Relaxed structures from a DFT study of a free-standing (100) film of 8 cation layers cut from tetragonal (P42/nmc) Hf0.5Zr0.5O2; indexed on a 3.6 × 3.6 × 5.2 Å cell, Hf and Zr in alternate planes, with 1 × (O replaced by 2 F) on each face per 37 Å² cell

They can include metastable forms, forms that only their symmetry keeps from distorting, and reference structures, such as a clean host or a free molecule. Many lattices were held, and may come from another functional. Learned potentials proposed many of the starting structures, and made any amorphous part.

A film (4 F, 8 Hf, 30 O and 8 Zr atoms), relaxed in r2SCAN+rVV10:
50
Lattice="5.1805 0 0 0 7.1601 0 0 0 30.1" pbc="T T F"
F 2.556 6.93 6.98
O 1.037 1.878 8.672
F 4.014 4.84 8.692
Hf 2.218 0.212 8.806
O 3.532 1.863 8.767
O 1.413 5.411 8.993
Zr 2.26 3.541 9.069
Hf 4.834 1.794 10.295
O 3.559 6.993 10.359
Zr 5.106 5.427 10.535
O 0.93 0.161 10.609
O 0.858 3.478 10.636
O 3.47 3.551 10.693
O 1.428 5.378 12.228
O 4.182 1.596 12.265
Zr 2.554 0.02 12.372
O 4.033 5.42 12.388
Hf 2.483 3.64 12.49
O 1.634 1.823 12.599
Zr 0.001 1.769 14.068
O 3.636 3.534 14.134
Hf 5.12 5.385 14.13
O 1.045 7.09 14.093
O 3.636 0.024 14.187
O 1.026 3.655 14.19
O 1.561 1.709 15.91
O 4.132 5.34 15.913
O 4.132 1.831 15.966
Zr 2.586 3.595 16.032
O 1.542 5.435 16.006
Hf 2.648 7.14 15.97
O 0.954 3.542 17.5
Hf 0.104 1.724 17.609
Zr 0.033 5.344 17.729
O 3.735 7.105 17.712
O 3.585 3.769 17.835
O 1.16 7.147 17.872
O 4.298 1.814 19.407
O 1.729 1.887 19.464
O 1.657 5.204 19.491
Zr 2.661 7.098 19.565
O 4.209 5.533 19.741
Hf 2.933 3.571 19.805
Zr 0.327 1.824 21.031
O 1.174 7.114 21.107
O 4.235 3.502 21.333
Hf 0.368 5.152 21.294
F 3.753 0.525 21.408
O 1.549 3.486 21.428
F 0.03 5.594 23.12

A film (4 F, 8 Hf, 30 O and 8 Zr atoms), relaxed in r2SCAN+rVV10:
50
Lattice="5.1805 0 0 0 7.1601 0 0 0 30.1" pbc="T T F"
F 2.556 6.935 6.981
F 3.726 4.569 8.139
O 1.024 1.801 8.626
Hf 2.217 0.132 8.815
O 3.494 1.789 8.875
Zr 2.268 3.499 8.971
O 1.28 5.377 9.007
Hf 4.895 1.762 10.285
O 3.628 6.841 10.32
O 3.588 3.73 10.587
Zr -0.001 5.362 10.648
O 1.009 0.172 10.686
O 0.973 3.386 10.663
O 4.116 1.659 12.201
O 1.465 5.319 12.202
Hf 2.566 3.57 12.416
Zr 2.564 7.159 12.365
O 4.039 5.433 12.478
O 1.62 1.812 12.667
Zr 0.002 1.772 14.084
O 3.685 3.464 14.108
O 1.085 7.043 14.054
O 3.679 0.11 14.201
O 1.092 3.665 14.219
Hf 5.155 5.353 14.184
O 1.487 1.68 15.874
O 4.064 5.312 15.886
Hf 2.627 7.147 15.94
O 4.065 1.868 16.01
Zr 2.561 3.586 16.007
O 1.483 5.46 16.031
O 0.922 3.534 17.464
Hf 0.065 1.726 17.628
Zr 5.174 5.343 17.737
O 3.703 7.079 17.691
O 3.547 3.808 17.849
O 1.123 7.159 17.897
O 4.221 1.8 19.401
O 1.655 1.909 19.461
O 1.575 5.199 19.476
Zr 2.605 7.109 19.553
Hf 2.869 3.584 19.799
O 4.134 5.559 19.762
Zr 0.263 1.831 21.033
O 1.126 7.12 21.099
O 4.177 3.508 21.319
Hf 0.306 5.163 21.297
F 3.701 0.556 21.426
O 1.487 3.498 21.435
F 5.132 5.61 23.119

A film (4 F, 8 Hf, 30 O and 8 Zr atoms), relaxed in r2SCAN+rVV10:
50
Lattice="5.1805 0 0 0 7.1601 0 0 0 30.1" pbc="T T F"
F 2.671 0.226 6.997
F 4.095 2.301 8.732
O 1.124 5.284 8.695
O 3.609 5.291 8.796
Hf 2.292 6.957 8.819
O 1.471 1.744 8.996
Zr 2.325 3.605 9.082
Zr 4.902 5.369 10.331
O 3.62 0.189 10.369
Hf 5.163 1.732 10.558
O 0.915 3.652 10.64
O 0.994 7.03 10.63
O 3.526 3.582 10.71
O 1.475 1.795 12.251
O 4.19 5.565 12.296
O 4.09 1.719 12.388
Zr 2.589 7.144 12.368
Hf 2.516 3.543 12.485
O 1.63 5.341 12.59
O 1.071 0.054 14.097
O 3.667 3.641 14.117
Hf 0.019 5.386 14.107
Zr 5.149 1.791 14.164
O 1.063 3.533 14.225
O 3.675 7.14 14.206
O 4.133 5.282 15.948
O 1.522 5.456 15.915
Hf 2.612 7.15 15.916
O 1.536 1.704 16.014
O 4.109 1.909 15.959
Zr 2.59 3.605 16.027
O 0.957 3.597 17.445
O 3.724 -0.001 17.622
Hf 0.043 1.8 17.705
Zr 5.178 5.368 17.742
O 3.654 3.633 17.902
O 1.113 7.153 17.888
O 1.606 1.966 19.399
O 1.632 5.178 19.439
Zr 2.586 7.151 19.428
O 4.183 1.592 19.578
O 4.185 5.687 19.742
Hf 2.888 3.567 19.819
O 1.337 7.151 21.093
Zr 0.338 1.858 21.17
O 4.305 3.591 21.209
Hf 0.414 5.217 21.27
O 1.595 3.531 21.481
F 4.149 0.897 22.185
F 0.085 5.581 23.103

A film (4 F, 8 Hf, 30 O and 8 Zr atoms), relaxed in r2SCAN+rVV10:
50
Lattice="5.1805 0 0 0 7.1601 0 0 0 30.3" pbc="T T F"
F 2.835 6.855 6.992
F 3.917 4.443 8.081
O 1.275 1.703 8.629
Hf 2.499 0.043 8.825
O 3.741 1.733 8.903
Zr 2.514 3.402 8.996
O 1.524 5.309 9.059
O 3.989 6.743 10.228
Hf 5.154 1.66 10.298
O 3.891 3.688 10.635
O 1.267 3.25 10.705
Zr 0.268 5.278 10.69
O 1.362 0.161 10.759
O 1.769 5.23 12.11
O 4.277 1.5 12.165
Hf 2.833 3.537 12.446
Zr 2.785 7.085 12.399
O 4.283 5.52 12.563
O 1.833 1.816 12.843
O 4.158 3.408 14.007
O 1.431 6.858 14.04
Zr 0.21 1.752 14.076
O 4.004 0.155 14.405
O 1.474 3.816 14.364
Hf 0.019 5.323 14.404
Hf 2.577 0.048 15.9
O 1.121 1.554 15.938
O 3.773 5.217 15.897
Zr 2.387 3.62 16.225
O 3.617 1.962 16.298
O 1.165 5.673 16.262
O 0.766 3.555 17.46
O 3.494 7.009 17.74
Hf 4.945 1.835 17.855
Zr 4.993 5.446 17.906
O 3.502 3.871 18.137
O 0.828 0.141 18.193
O 1.239 5.21 19.543
Zr 2.331 0.093 19.612
O 1.332 2.12 19.598
O 3.888 1.683 19.666
Hf 2.625 3.71 20.004
O 3.792 5.788 20.073
O 1.074 0.062 21.244
Zr 0.084 1.968 21.304
O 4.039 3.637 21.399
Hf 0.1 5.327 21.476
O 1.324 3.667 21.674
F 3.858 0.927 22.214
F 4.94 5.677 23.308
